Relaxed crystal structures

Zn2SnO4 (P4322), relaxed in r2SCAN:
{"group": "P4_322", "cell": {"a": 6.138, "c": 8.624}, "sites": [["Zn", "4a", 0, 0.2253, 0], ["Zn", "4c", 0.2537, 0.2537, 0.625], ["Sn", "4b", 0.5, 0.234, 0], ["O", "8d", 0.0104, 0.2555, 0.2439], ["O", "8d", 0.2574, 0.4775, 0.01]]}

MgZn4O5 (Cmc21), relaxed in r2SCAN:
{"group": "Cmc2_1", "cell": {"a": 3.25, "b": 28.056, "c": 5.192}, "sites": [["Zn", "4a", 0, 0.0667, 0], ["Zn", "4a", 0, 0.2668, -0.004], ["Zn", "4a", 0, 0.4667, -0.0035], ["Zn", "4a", 0, 0.6667, 0.0022], ["Mg", "4a", 0, 0.8662, -0.0009], ["O", "4a", 0, 0.0672, 0.3818], ["O", "4a", 0, 0.2667, 0.379], ["O", "4a", 0, 0.4665, 0.3794], ["O", "4a", 0, 0.6662, 0.3832], ["O", "4a", 0, 0.8665, 0.379]]}
